Relaxed surfaces of SrHfGe2O7 (C2)

Miller indices refer to the conventional cell with roughly a = 7.2 Å, b = 8.8 Å, c = 4.8 Å, beta = 100.1°. A slab's termination, or an adsorbate's site, needn't be the most stable one. Unless it was free, the lattice is the bulk crystal's, which may come from another functional.

A (110) slab (8 Ge, 4 Hf, 28 O and 4 Sr atoms), relaxed in r2SCAN with the first 18 atoms held:
44
Lattice="5.6987 0 0 -1.0789 9.6321 0 0 0 26.4571" pbc="T T F"
O 3.371 0.661 11.285
O 2.831 5.477 11.285
Hf 1.091 4.36 11.395
Hf 0.552 9.176 11.395
Ge 4.601 1.685 11.987
Ge 4.062 6.502 11.987
O 0.298 0.722 12.409
O -0.242 5.538 12.409
O 1.486 3.483 13.229
O 0.946 8.299 13.229
O 4.11 2.26 13.614
O 3.57 7.076 13.614
Ge 2.553 2.716 14.381
Ge 2.013 7.532 14.381
Sr 0.006 0.001 14.684
Sr -0.534 4.817 14.684
O 1.947 1.343 15.239
O 1.408 6.159 15.239
O 0.034 2.258 8.045
O 2.986 1.682 8.091
O 3.062 6.116 8.308
Sr 4.441 -0.001 8.849
Sr 4.153 3.846 8.773
Ge 1.483 1.928 8.882
Ge 1.896 6.424 9.462
O 0.488 5.45 9.739
O 0.966 0.449 9.754
O 1.994 3.138 10.115
O 1.733 8.004 10.099
O 5.085 3.092 11.11
O 4.618 7.864 11.109
O 3.087 3.949 15.467
O 2.502 8.65 15.682
O -0.704 8.149 16.499
Hf 2.175 5.148 16.901
Ge 1.527 1.642 17.048
O 5.55 1.086 17.063
O 4.042 5.608 17.248
O 1.37 3.356 17.351
Hf 3.246 9.197 17.471
Ge -0.643 6.973 17.774
O 2.698 0.714 17.915
O 0.943 6.303 18.04
O 3.956 7.917 18.824

A (132) slab (12 Ge, 6 Hf, 42 O and 6 Sr atoms), relaxed in r2SCAN with the first 22 atoms held:
66
Lattice="7.881 0 0 3.6281 11.0907 0 0 0 24.98" pbc="T T F"
O 1.058 1.011 11.172
Sr 4.065 5.685 11.344
O 1.652 4.22 11.408
O 2.574 7.597 11.38
Ge 8.219 5.366 11.543
Hf 2.5 2.357 11.718
Ge 5.968 2.945 11.791
O 3.79 0.654 11.894
O 4.275 3.359 11.914
O 5.874 7.777 11.915
O 6.709 4.555 12.072
O 8.497 6.421 12.908
Sr 7.877 0.004 13.08
O 6.386 1.916 13.115
O 9.092 9.63 13.144
Ge 7.778 10.776 13.279
Hf 9.94 7.767 13.454
Ge 5.527 8.355 13.527
O 3.349 6.064 13.63
O 1.805 2.096 13.65
O 3.834 8.769 13.65
O 6.267 9.965 13.808
O 2.047 3.508 7.341
O 5.014 2.094 7.691
O 6.77 7.106 7.748
O 4.299 4.815 7.901
Sr 9.183 5.862 7.857
O 7.065 4.381 8.038
Ge 3.53 3.154 8.1
Ge 5.831 5.688 8.174
Hf 6.86 2.445 8.33
O 8.098 0.89 8.41
O 2.616 7.717 8.531
Sr 4.464 0.255 9.624
O 3.168 2.357 9.639
O 5.714 9.887 9.584
O 5.377 6.4 9.694
Ge 4.371 11.016 9.79
O 8.345 8.993 9.936
Hf 6.595 7.98 9.966
Ge 10.068 8.516 9.959
O 8.021 6.332 10.127
O 6.323 2.341 10.175
O 10.75 10.186 10.289
O 4.394 0.638 14.723
O 5.017 3.906 14.802
Sr 7.385 5.16 14.83
O 5.986 7.245 14.768
Ge 3.674 4.997 15.026
Hf 5.816 1.998 15.336
Ge 1.494 2.612 15.311
O 2.057 4.346 15.328
O 7.65 2.918 15.386
O 9.484 8.184 15.517
O 10.638 11.069 15.483
O 4.196 5.974 16.412
Ge 10.517 9.629 16.367
O 1.962 1.699 16.627
Hf 5.432 7.47 16.66
Ge 8.23 8.231 16.849
O 6.751 9.134 16.772
O 4.084 8.878 16.901
O 5.314 1.9 17.116
O 7.423 6.688 17.089
Sr 3.621 0.391 17.303
O 9.298 9.405 17.686

A (11-1) slab (6 Ge, 3 Hf, 21 O and 3 Sr atoms), relaxed in r2SCAN with the first 12 atoms held:
33
Lattice="5.6987 0 0 -1.6893 6.8526 0 0 0 28.2964" pbc="T T F"
O -0.242 5.104 12.299
O 3.114 1.61 12.825
Ge 4.062 6.014 12.827
Sr -0.534 2.842 13.061
O 0.578 0.711 13.382
O 3.57 5.04 14.252
O 1.408 3.188 14.473
Hf 2.241 1.219 14.635
O 0.946 6.074 15.011
Ge 2.013 4.691 15.073
O 3.981 1.967 15.471
O 0.908 1.097 16.185
O 4.445 2.399 8.154
Ge 4.047 3.713 9.158
O 2.59 4.769 9.217
Sr 5.43 0.42 9.302
O -0.43 4.985 9.362
O 2.199 0.435 10.338
Hf 1.11 5.141 10.638
O 4.017 2.769 10.733
Ge 2.54 1.915 11.207
O 1.248 3.108 11.176
O 2.798 6.085 11.633
Ge 5.094 1.749 16.753
O 2.548 4.364 16.756
Sr -0.952 5.685 16.99
O -0.167 3.292 17.542
O 4.593 0.464 17.82
Hf 1.57 3.737 18.34
O 0.955 5.645 18.721
O 2.405 1.995 18.766
Ge 3.371 0.473 19.228
O 4.114 0.416 20.688

A (20-1) slab (16 Ge, 8 Hf, 56 O and 8 Sr atoms), relaxed in r2SCAN with the first 38 atoms held:
88
Lattice="7.0578 0 0 -3.0559 13.7808 0 0 0 27.8804" pbc="T T F"
O 4.959 6.648 12.016
O 3.431 13.538 12.016
O 6.082 3.913 12.324
O 4.554 10.804 12.324
Ge 2.544 1.022 12.397
Hf 6.177 1.772 12.38
O 1.23 2.143 12.436
Sr 1.359 4.564 12.38
Ge 4.703 4.954 12.363
Ge 1.016 7.912 12.397
Hf 4.649 8.662 12.38
O -0.298 9.033 12.436
Sr -0.169 11.454 12.38
Ge 3.175 11.844 12.363
O 4.143 1.639 12.744
O 2.615 8.529 12.744
O 0.653 6.585 13.475
O -0.875 13.475 13.475
O 3.875 4.737 13.94
O 2.347 11.627 13.94
O 6.377 1.991 14.406
O 4.849 8.881 14.406
O 0.793 4.327 15.136
O -0.735 11.217 15.136
O 1.916 1.592 15.444
O 0.388 8.483 15.444
Sr 4.251 2.243 15.5
Ge 0.537 2.633 15.483
Ge 3.908 5.591 15.518
Hf 0.483 6.342 15.5
Sr 2.723 9.133 15.5
Ge -0.991 9.523 15.483
Ge 2.38 12.482 15.518
Hf -1.045 13.232 15.5
O 2.594 6.712 15.556
O 1.066 13.603 15.556
O 5.507 6.208 15.864
O 3.979 13.099 15.864
O -0.177 2.553 7.691
O 0.335 7.031 8.106
O -1.286 13.473 8.288
Sr 6.633 0.352 8.426
O 1.395 12.962 8.869
O 3.02 6.163 8.958
O 2.005 9.074 9.047
O 3.349 2.055 9.101
Ge 1.659 7.305 9.116
O 3.726 11.41 9.087
Ge 3.043 0.303 9.204
Ge -0.386 3.311 9.188
O 5.214 4.375 9.209
Sr 5.454 6.746 9.281
Hf 3.154 4.032 9.388
Hf 1.662 10.994 9.375
O 1.133 4.098 9.769
Ge -2.051 10.527 9.751
O -0.393 10.883 9.786
O 4.717 8.928 10.293
O 6.31 2.004 10.36
O 1.065 7.044 10.85
O -0.308 13.765 10.953
O 3.454 4.338 11.312
O 1.978 11.139 11.287
O 3.515 4.295 16.618
O 2.015 11.12 16.567
O -0.462 2.657 16.959
O -1.915 9.347 17.001
O -0.8 13.347 17.52
O 0.692 6.48 17.58
O 3.747 1.887 18.086
Ge 2.174 7.116 18.145
O 2.3 8.793 18.1
Hf 3.34 3.751 18.508
Hf 1.869 10.96 18.502
Ge 3.415 0.216 18.714
Ge -0.286 3.042 18.716
Ge -1.711 9.926 18.731
O 1.809 12.92 18.732
O 1.361 3.769 18.828
O 3.266 6.017 18.812
Sr -1.404 6.554 18.772
O -0.072 10.625 18.789
O 5.346 4.153 18.982
O 3.918 10.982 18.976
Sr -2.633 13.443 19.341
O 6.554 1.717 19.713
O -1.769 8.568 19.742
O 2.584 0.264 20.179

A (13-2) slab (12 Ge, 6 Hf, 42 O and 6 Sr atoms), relaxed in r2SCAN with the first 25 atoms held:
66
Lattice="7.0578 0 0 -1.4377 11.5801 0 0 0 27.4859" pbc="T T F"
Ge 2.544 3.137 11.562
O 6.377 5.332 11.961
Ge 0.537 6.58 12.077
O 6.487 2.085 12.36
Sr 4.251 6.364 12.402
O 5.486 10.197 12.536
Hf 3.375 9.933 12.802
O 1.916 5.936 12.895
O 1.341 10.149 13.124
O -0.29 7.727 13.181
O 2.181 3.227 13.27
Ge -0.257 9.505 13.419
O 5.013 0.119 13.818
Ge 6.231 1.368 13.933
O 3.685 8.453 14.216
Sr 2.887 1.152 14.259
O 4.122 4.984 14.392
Hf 2.011 4.721 14.659
O 0.552 0.724 14.752
O 5.403 2.515 15.038
O -0.023 4.936 14.981
O -0.62 9.594 15.126
Ge 5.436 4.293 15.276
O 2.212 6.487 15.674
Ge 3.429 7.736 15.79
O 0.498 7.993 7.776
O 2.918 4.876 8.266
Sr 0.735 5.751 8.371
O 2.938 8.891 8.863
O 5.831 4.411 9.113
Ge 4.228 5.11 9.26
Hf 0.922 8.969 9.26
O 1.172 11.209 9.482
O 5.831 9.36 9.699
O 4.682 6.727 9.785
Ge 4.294 8.509 9.842
O 5.159 1.791 9.905
Ge 3.905 0.566 10.256
O 0.891 7.281 10.502
Sr 0.232 0.089 10.596
O 1.107 3.438 10.56
Hf 6.179 3.474 10.932
O 3.927 4.167 11.002
O 3.474 10.989 11.041
O 2.863 1.414 11.479
O 3.625 8.434 11.471
O 2.273 3.239 16.029
O 1.328 11.512 16.295
Sr 0.094 7.761 16.42
Hf -0.799 11.042 16.643
O 4.776 7.189 16.721
O 2.471 8.939 16.752
Ge 2.657 10.649 16.837
O 5.167 4.321 17.01
O 4.181 11.28 17.125
O 0.753 1.298 17.616
Ge 2.098 2.406 17.59
O -0.27 9.698 17.799
O 3.507 1.865 18.327
Hf 4.965 5.677 18.419
O -0.011 6.311 18.446
Sr 5.747 2.363 18.537
O 1.171 3.692 18.582
Ge 1.4 5.379 18.618
O 2.924 6.063 18.77
O 5.298 4.416 19.706

A (13-2) slab (18 Ge, 9 Hf, 63 O and 9 Sr atoms), relaxed in r2SCAN with the first 26 atoms held:
99
Lattice="7.0578 0 0 -1.4377 11.5801 0 0 0 33.0555" pbc="T T F"
O 4.122 4.984 14.392
Hf 2.011 4.721 14.659
O 0.552 0.724 14.752
O 5.403 2.515 15.038
O -0.023 4.936 14.981
O -0.62 9.594 15.126
Ge 5.436 4.293 15.276
O 2.212 6.487 15.674
Ge 3.429 7.736 15.79
O 2.321 3.241 16.073
Sr 0.086 7.52 16.115
O 1.32 11.352 16.249
Hf -0.791 11.089 16.515
O 4.808 7.092 16.608
O 4.233 11.304 16.837
O 2.602 8.883 16.894
O 5.073 4.382 16.983
Ge 2.635 10.661 17.132
O 0.848 1.275 17.531
Ge 2.065 2.523 17.646
O -0.48 9.608 17.929
Sr 5.779 2.308 17.972
O -0.044 6.14 18.105
Hf 4.903 5.876 18.372
O 3.444 1.879 18.465
O 2.869 6.092 18.694
O 0.476 8.039 7.766
O 2.763 5.011 8.286
Sr 0.552 5.782 8.349
O 2.936 8.932 8.908
O 5.661 4.382 9.05
Ge 4.102 5.161 9.262
Hf 0.915 8.985 9.266
O 1.131 11.197 9.495
O 5.833 9.388 9.711
O 4.689 6.747 9.774
Ge 4.308 8.521 9.847
O 5.072 1.762 9.872
Ge 3.83 0.556 10.297
O 0.944 3.316 10.4
O 0.867 7.279 10.479
Sr 0.22 0.119 10.576
Hf 6.026 3.393 10.844
O 3.776 4.206 10.942
O 3.439 11.033 11.109
O 2.767 1.471 11.444
Ge 2.35 3.198 11.445
O 3.717 8.472 11.506
O 6.386 5.212 11.79
Ge 0.501 6.538 12.022
O 6.374 2.087 12.387
Sr 4.311 6.449 12.505
O 5.553 10.327 12.58
Hf 3.416 9.942 12.846
O 1.887 5.944 12.865
O 1.348 10.04 13.018
O -0.383 7.69 13.095
O 2.093 3.311 13.159
Ge -0.26 9.481 13.418
O 4.961 0.121 13.889
Ge 6.205 1.335 13.968
O 3.735 8.431 14.229
Sr 2.881 1.245 14.304
O 1.207 3.694 18.678
O 2.298 10.802 18.824
Ge 1.264 5.454 19.012
O 5.119 7.579 19.496
Ge -0.75 8.907 19.522
O 5.186 4.304 19.747
Sr 2.96 8.74 19.769
O 5.645 1.067 20.091
Hf 3.51 0.673 20.26
O 0.655 8.38 20.328
O 5.286 10.074 20.396
O 1.504 0.769 20.502
O 0.9 5.63 20.691
Ge 6.953 0.197 20.85
Ge 5.012 3.578 21.348
O 3.681 2.406 21.455
O 2.425 10.773 21.587
O 2.92 7.488 21.823
Sr 1.663 3.842 22.067
O 4.123 4.927 22.229
Ge 4.305 6.639 22.247
Hf 0.795 7.09 22.218
O 6.389 3.093 22.256
O 6.801 0.194 22.601
O 5.779 7.331 22.638
O 0.921 8.889 23.22
Ge 2.274 9.992 23.174
O 1.25 5.735 23.392
O 3.676 9.449 23.916
Hf 6.618 1.601 23.979
O 1.615 2.299 23.996
Ge 3.069 1.415 24.091
O 1.37 11.311 24.113
Sr -1.143 9.877 24.223
O 4.597 2.056 24.355
O 6.933 0.38 25.305

A (130) slab (8 Ge, 4 Hf, 28 O and 4 Sr atoms), relaxed in r2SCAN with the first 18 atoms held:
44
Lattice="4.8462 0 0 1.9031 11.5128 0 0 0 25.6124" pbc="T T F"
O 3.222 10.805 10.71
Ge 4.318 7.046 10.905
Sr 0.634 1.581 10.988
Hf 1.903 9.499 11.574
O 5.43 7.966 11.89
Ge 3.066 4.211 12.083
O 3.692 5.892 12.129
O 5.834 11.178 12.367
O 4.362 3.137 12.473
O 1.753 1.535 13.139
O 2.819 8.877 13.323
O 1.953 4.26 13.43
Ge 3.049 0.501 13.625
Sr 1.269 6.548 13.708
Hf 0.634 2.954 14.293
O 4.162 1.42 14.61
Ge 3.7 9.179 14.803
O 4.326 10.86 14.848
O 5.62 6.375 7.091
O 2.465 4.027 7.917
O 3.689 10.075 7.865
Sr 1.837 8.482 7.995
Hf 5.556 4.941 8.253
O 4.757 3.064 8.94
Ge 3.05 2.848 9.068
O 2.65 1.144 9.292
Ge 4.274 10.755 9.31
O 5.244 6.042 9.835
O 5.726 9.891 9.754
O 3.012 8.013 10.288
O 2.348 3.587 10.576
O 4.665 4.74 14.863
O 4.993 8.068 15.182
O 1.59 2.244 15.892
O 2.425 6.142 16.033
O 2.625 9.081 16.141
Ge 3.858 5.191 16.374
Ge 3.185 1.968 16.484
Hf 6.049 7.666 16.911
O 3.767 3.517 17.041
O 4.785 6.177 17.443
O 3.447 0.65 17.497
Sr 2.483 10.791 17.778
O 5.946 8.94 18.281

A (100) slab (6 Ge, 3 Hf, 21 O and 3 Sr atoms), relaxed in r2SCAN:
33
Lattice="4.8462 0 0 0 8.835 0 0 0 25.5627" pbc="T T F"
O 1.389 4.142 7.878
O 3.963 1.821 8.122
O 3.924 5.127 8.758
Ge 2.233 5.252 8.843
Hf 4.773 3.225 9.02
Sr 4.438 8.616 9.039
O 2.116 7.09 9.14
O 1.144 1.884 10.037
O 1.372 5.072 10.52
O 3.615 3.233 10.792
Ge 1.785 6.758 10.919
Ge 2.381 2.08 11.211
O 0.6 7.96 11.184
O 3.198 0.555 11.477
O 3.088 6.605 12.034
O 1.789 2.749 12.781
Sr 4.212 4.486 12.781
Hf 4.212 8.246 12.781
O 0.489 6.605 13.529
O 0.38 0.555 14.086
Ge 1.196 2.08 14.352
O 2.977 7.96 14.378
Ge 1.793 6.758 14.644
O 4.809 3.233 14.771
O 2.206 5.072 15.043
O 2.434 1.884 15.526
O 1.462 7.09 16.422
Hf 3.651 3.225 16.543
Sr 3.985 8.616 16.523
Ge 1.344 5.252 16.72
O 4.5 5.127 16.805
O 4.46 1.821 17.44
O 2.188 4.142 17.685

A (010) slab (6 Ge, 3 Hf, 21 O and 3 Sr atoms), relaxed in r2SCAN with the first 11 atoms held:
33
Lattice="4.8462 0 0 1.2687 7.0877 0 0 0 27.8143" pbc="T T F"
Sr 0.634 3.544 12.117
O 3.93 1.246 12.656
O 2.184 5.842 12.656
Ge 3.049 1.535 14.138
O 1.753 2.676 14.086
O 4.362 4.412 14.086
Ge 3.066 5.553 14.138
O 2.423 0 14.825
O 4.162 2.006 15.4
O 1.953 5.081 15.4
Hf 0.634 3.544 15.697
Sr 0 0 7.742
O 1.729 1.718 8.062
O 4.386 5.37 8.062
Ge 2.418 1.948 9.604
Ge 3.697 5.139 9.604
O 3.833 0.914 9.714
O 2.282 6.173 9.714
O 3.057 3.544 10.184
O 1.387 1.546 11.002
O 4.728 5.541 11.002
Hf 0 0 11.187
Sr 0 0 16.33
O 1.439 2.267 17.197
O 4.676 4.82 17.197
O 3.69 0.956 18.438
O 2.425 6.132 18.438
Ge 2.313 2.101 18.676
Ge 3.802 4.987 18.676
O 3.057 3.544 19.326
Hf 0 0 19.648
O 1.373 1.42 20.008
O 4.742 5.668 20.008

A (100) slab with OH added as an adsorbate (12 Ge, 1 H, 6 Hf, 43 O and 6 Sr atoms, net moment 1 μB), relaxed in r2SCAN with the first 36 atoms held:
68
Lattice="-9.6924 0 0 -4.8462 -8.835 0 0 0 25.5627" pbc="T T F"
O -8.303 -4.693 6.628
O -3.457 -4.693 6.628
O -10.576 -7.014 6.872
O -5.73 -7.014 6.872
O -10.615 -3.708 7.508
O -5.769 -3.708 7.508
Ge -7.459 -3.583 7.593
Ge -2.613 -3.583 7.593
Hf -9.766 -5.61 7.77
Hf -4.92 -5.61 7.77
Sr -5.255 -0.219 7.79
Sr -0.409 -0.219 7.79
O -7.577 -1.745 7.89
O -2.73 -1.745 7.89
O -13.395 -6.951 8.787
O -8.549 -6.951 8.787
O -8.321 -3.763 9.27
O -3.475 -3.763 9.27
O -10.924 -5.602 9.542
O -6.078 -5.602 9.542
Ge -7.908 -2.077 9.669
Ge -3.061 -2.077 9.669
O -9.092 -0.875 9.934
O -4.246 -0.875 9.934
Ge -12.157 -6.755 9.961
Ge -7.311 -6.755 9.961
O -11.341 -8.28 10.227
O -6.495 -8.28 10.227
O -6.604 -2.23 10.784
O -1.758 -2.23 10.784
O -12.75 -6.086 11.531
O -7.904 -6.086 11.531
Sr -10.327 -4.349 11.531
Sr -5.481 -4.349 11.531
Hf -5.481 -0.589 11.531
Hf -0.634 -0.589 11.531
O -9.201 -2.263 12.277
O -4.321 -2.2 12.284
O -4.55 -8.185 12.833
O -9.348 -8.244 12.869
Ge -13.35 -6.7 13.106
Ge -8.519 -6.723 13.102
O -6.733 -0.956 13.121
O -1.873 -0.817 13.129
O -7.123 -3.854 13.434
Ge -7.85 -2.27 13.369
Ge -3.021 -2.056 13.401
O -9.725 -5.54 13.554
O -4.838 -5.512 13.578
O -2.622 -3.75 13.784
O -12.123 -6.979 14.28
O -7.265 -6.827 14.29
Hf -6.35 -5.044 15.016
O -8.394 -1.763 15.018
Sr -5.691 -8.747 15.129
O -3.297 -1.732 15.186
Sr -5.708 -0.26 15.229
Hf -10.897 -5.616 15.295
Ge -3.478 -3.573 15.454
O -5.194 -3.475 15.569
O -10.36 -3.656 15.813
O -10.099 -7.031 16.186
O -5.569 -6.562 16.24
Ge -8.828 -3.036 16.225
O -2.895 -4.912 16.325
O -7.7 -4.328 16.3
O -8.896 -1.874 17.566
H -9.155 -2.273 18.402

A (100) slab with OH added as an adsorbate (12 Ge, 1 H, 6 Hf, 43 O and 6 Sr atoms, net moment 1 μB), relaxed in r2SCAN with the first 36 atoms held:
68
Lattice="-9.6924 0 0 -4.8462 -8.835 0 0 0 25.5627" pbc="T T F"
O -8.303 -4.693 6.628
O -3.457 -4.693 6.628
O -10.576 -7.014 6.872
O -5.73 -7.014 6.872
O -10.615 -3.708 7.508
O -5.769 -3.708 7.508
Ge -7.459 -3.583 7.593
Ge -2.613 -3.583 7.593
Hf -9.766 -5.61 7.77
Hf -4.92 -5.61 7.77
Sr -5.255 -0.219 7.79
Sr -0.409 -0.219 7.79
O -7.577 -1.745 7.89
O -2.73 -1.745 7.89
O -13.395 -6.951 8.787
O -8.549 -6.951 8.787
O -8.321 -3.763 9.27
O -3.475 -3.763 9.27
O -10.924 -5.602 9.542
O -6.078 -5.602 9.542
Ge -7.908 -2.077 9.669
Ge -3.061 -2.077 9.669
O -9.092 -0.875 9.934
O -4.246 -0.875 9.934
Ge -12.157 -6.755 9.961
Ge -7.311 -6.755 9.961
O -11.341 -8.28 10.227
O -6.495 -8.28 10.227
O -6.604 -2.23 10.784
O -1.758 -2.23 10.784
O -12.75 -6.086 11.531
O -7.904 -6.086 11.531
Sr -10.327 -4.349 11.531
Sr -5.481 -4.349 11.531
Hf -5.481 -0.589 11.531
Hf -0.634 -0.589 11.531
O -9.167 -2.268 12.164
O -4.344 -2.264 12.281
O -14.05 -8.268 12.725
O -9.351 -8.222 12.755
Ge -13.27 -6.755 13.135
Ge -8.479 -6.773 13.076
O -6.707 -0.807 13.126
O -1.808 -1.029 13.211
Ge -3.079 -2.156 13.435
Ge -7.995 -1.932 13.38
O -9.601 -5.51 13.547
O -4.873 -5.665 13.593
O -2.637 -3.859 13.858
O -7.346 -3.481 13.977
O -7.235 -7.151 14.18
O -12.009 -6.766 14.351
O -8.51 -1.392 14.979
O -3.57 -1.926 15.192
Hf -6.075 -5.915 15.314
Hf -10.637 -5.343 15.313
Sr -6.287 -0.158 15.429
Ge -3.564 -3.745 15.509
Sr -1.044 -0.631 15.527
O -9.858 -3.483 15.696
Ge -8.105 -3.368 15.661
O -5.16 -4.146 15.927
O -7.798 -5.084 16.115
O -5.347 -7.342 16.255
O -10.012 -6.93 16.299
O -12.143 -4.617 16.463
O -7.054 -2.424 16.792
H -6.33 -3.036 17.012

A (100) slab (12 Ge, 6 Hf, 42 O and 6 Sr atoms), relaxed in r2SCAN with the first 36 atoms held:
66
Lattice="-9.6924 0 0 -4.8462 -8.835 0 0 0 25.5627" pbc="T T F"
O -8.303 -4.693 6.628
O -3.457 -4.693 6.628
O -10.576 -7.014 6.872
O -5.73 -7.014 6.872
O -10.615 -3.708 7.508
O -5.769 -3.708 7.508
Ge -7.459 -3.583 7.593
Ge -2.613 -3.583 7.593
Hf -9.766 -5.61 7.77
Hf -4.92 -5.61 7.77
Sr -5.255 -0.219 7.79
Sr -0.409 -0.219 7.79
O -7.577 -1.745 7.89
O -2.73 -1.745 7.89
O -13.395 -6.951 8.787
O -8.549 -6.951 8.787
O -8.321 -3.763 9.27
O -3.475 -3.763 9.27
O -10.924 -5.602 9.542
O -6.078 -5.602 9.542
Ge -7.908 -2.077 9.669
Ge -3.061 -2.077 9.669
O -9.092 -0.875 9.934
O -4.246 -0.875 9.934
Ge -12.157 -6.755 9.961
Ge -7.311 -6.755 9.961
O -11.341 -8.28 10.227
O -6.495 -8.28 10.227
O -6.604 -2.23 10.784
O -1.758 -2.23 10.784
O -12.75 -6.086 11.531
O -7.904 -6.086 11.531
Sr -10.327 -4.349 11.531
Sr -5.481 -4.349 11.531
Hf -5.481 -0.589 11.531
Hf -0.634 -0.589 11.531
O -9.204 -2.231 12.279
O -4.357 -2.23 12.279
O -14.159 -8.28 12.835
O -9.313 -8.279 12.835
Ge -13.341 -6.756 13.102
Ge -8.496 -6.755 13.102
O -6.715 -0.876 13.128
O -1.87 -0.873 13.127
Ge -7.899 -2.079 13.393
Ge -3.051 -2.079 13.393
O -9.729 -5.601 13.52
O -4.883 -5.603 13.518
O -7.486 -3.765 13.791
O -2.636 -3.765 13.79
O -12.103 -6.956 14.273
O -7.257 -6.952 14.274
O -8.233 -1.749 15.171
O -3.379 -1.748 15.173
Hf -10.887 -5.616 15.292
Hf -6.039 -5.611 15.291
Sr -5.704 -0.225 15.273
Sr -0.858 -0.22 15.272
O -5.19 -3.708 15.549
Ge -8.349 -3.588 15.467
Ge -3.499 -3.586 15.467
O -10.039 -3.714 15.556
O -10.074 -7.021 16.186
O -5.225 -7.015 16.185
O -7.501 -4.696 16.433
O -2.66 -4.702 16.431

A (100) slab (12 Ge, 6 Hf, 42 O and 6 Sr atoms), relaxed in HSE06+D4 with the first 36 atoms held:
66
Lattice="-9.6924 0 0 -4.8462 -8.835 0 0 0 25.5627" pbc="T T F"
O -8.303 -4.693 6.628
O -3.457 -4.693 6.628
O -10.576 -7.014 6.872
O -5.73 -7.014 6.872
O -10.615 -3.708 7.508
O -5.769 -3.708 7.508
Ge -7.459 -3.583 7.593
Ge -2.613 -3.583 7.593
Hf -9.766 -5.61 7.77
Hf -4.92 -5.61 7.77
Sr -5.255 -0.219 7.79
Sr -0.409 -0.219 7.79
O -7.577 -1.745 7.89
O -2.73 -1.745 7.89
O -13.395 -6.951 8.787
O -8.549 -6.951 8.787
O -8.321 -3.763 9.27
O -3.475 -3.763 9.27
O -10.924 -5.602 9.542
O -6.078 -5.602 9.542
Ge -7.908 -2.077 9.669
Ge -3.061 -2.077 9.669
O -9.092 -0.875 9.934
O -4.246 -0.875 9.934
Ge -12.157 -6.755 9.961
Ge -7.311 -6.755 9.961
O -11.341 -8.28 10.227
O -6.495 -8.28 10.227
O -6.604 -2.23 10.784
O -1.758 -2.23 10.784
O -12.75 -6.086 11.531
O -7.904 -6.086 11.531
Sr -10.327 -4.349 11.531
Sr -5.481 -4.349 11.531
Hf -5.481 -0.589 11.531
Hf -0.634 -0.589 11.531
O -9.199 -2.229 12.259
O -4.353 -2.229 12.259
O -14.148 -8.286 12.822
O -9.302 -8.286 12.822
Ge -13.349 -6.757 13.087
Ge -8.503 -6.757 13.087
O -6.704 -0.886 13.13
O -1.858 -0.886 13.13
Ge -7.9 -2.075 13.371
Ge -3.054 -2.075 13.371
O -9.745 -5.617 13.496
O -4.898 -5.617 13.496
O -7.497 -3.758 13.764
O -2.651 -3.758 13.764
O -12.114 -6.944 14.257
O -7.268 -6.944 14.257
O -8.247 -1.761 15.143
O -3.401 -1.761 15.143
Hf -10.891 -5.624 15.274
Hf -6.044 -5.624 15.274
Sr -5.701 -0.224 15.261
Sr -0.855 -0.224 15.261
Ge -8.353 -3.59 15.429
Ge -3.507 -3.59 15.429
O -10.037 -3.731 15.512
O -5.19 -3.731 15.512
O -10.08 -7.035 16.16
O -5.233 -7.035 16.16
O -7.504 -4.688 16.397
O -2.658 -4.688 16.397

A (100) slab with OH added as an adsorbate (12 Ge, 1 H, 6 Hf, 43 O and 6 Sr atoms, net moment 1 μB), relaxed in HSE06+D4 with the first 36 atoms held:
68
Lattice="-9.6924 0 0 -4.8462 -8.835 0 0 0 25.5627" pbc="T T F"
O -8.303 -4.693 6.628
O -3.457 -4.693 6.628
O -10.576 -7.014 6.872
O -5.73 -7.014 6.872
O -10.615 -3.708 7.508
O -5.769 -3.708 7.508
Ge -7.459 -3.583 7.593
Ge -2.613 -3.583 7.593
Hf -9.766 -5.61 7.77
Hf -4.92 -5.61 7.77
Sr -5.255 -0.219 7.79
Sr -0.409 -0.219 7.79
O -7.577 -1.745 7.89
O -2.73 -1.745 7.89
O -13.395 -6.951 8.787
O -8.549 -6.951 8.787
O -8.321 -3.763 9.27
O -3.475 -3.763 9.27
O -10.924 -5.602 9.542
O -6.078 -5.602 9.542
Ge -7.908 -2.077 9.669
Ge -3.061 -2.077 9.669
O -9.092 -0.875 9.934
O -4.246 -0.875 9.934
Ge -12.157 -6.755 9.961
Ge -7.311 -6.755 9.961
O -11.341 -8.28 10.227
O -6.495 -8.28 10.227
O -6.604 -2.23 10.784
O -1.758 -2.23 10.784
O -12.75 -6.086 11.531
O -7.904 -6.086 11.531
Sr -10.327 -4.349 11.531
Sr -5.481 -4.349 11.531
Hf -5.481 -0.589 11.531
Hf -0.634 -0.589 11.531
O -9.196 -2.264 12.259
O -4.32 -2.197 12.269
O -4.553 -8.185 12.827
O -9.342 -8.247 12.857
Ge -13.358 -6.701 13.091
Ge -8.527 -6.723 13.087
O -6.728 -0.961 13.118
O -1.868 -0.83 13.125
Ge -7.849 -2.268 13.349
O -7.125 -3.85 13.42
Ge -3.022 -2.06 13.381
O -9.742 -5.553 13.528
O -4.854 -5.525 13.56
O -2.637 -3.749 13.759
O -12.135 -6.971 14.263
O -7.278 -6.821 14.272
Hf -6.361 -5.043 14.993
O -8.407 -1.767 14.987
Sr -5.704 -8.735 15.099
O -3.308 -1.747 15.16
Sr -5.704 -0.253 15.206
Hf -10.903 -5.623 15.275
Ge -3.481 -3.578 15.423
O -5.191 -3.494 15.535
O -10.352 -3.669 15.759
O -10.102 -7.043 16.156
O -5.594 -6.576 16.237
Ge -8.838 -3.035 16.188
O -2.883 -4.897 16.302
O -7.701 -4.312 16.273
O -8.933 -1.879 17.527
H -9.191 -2.272 18.363
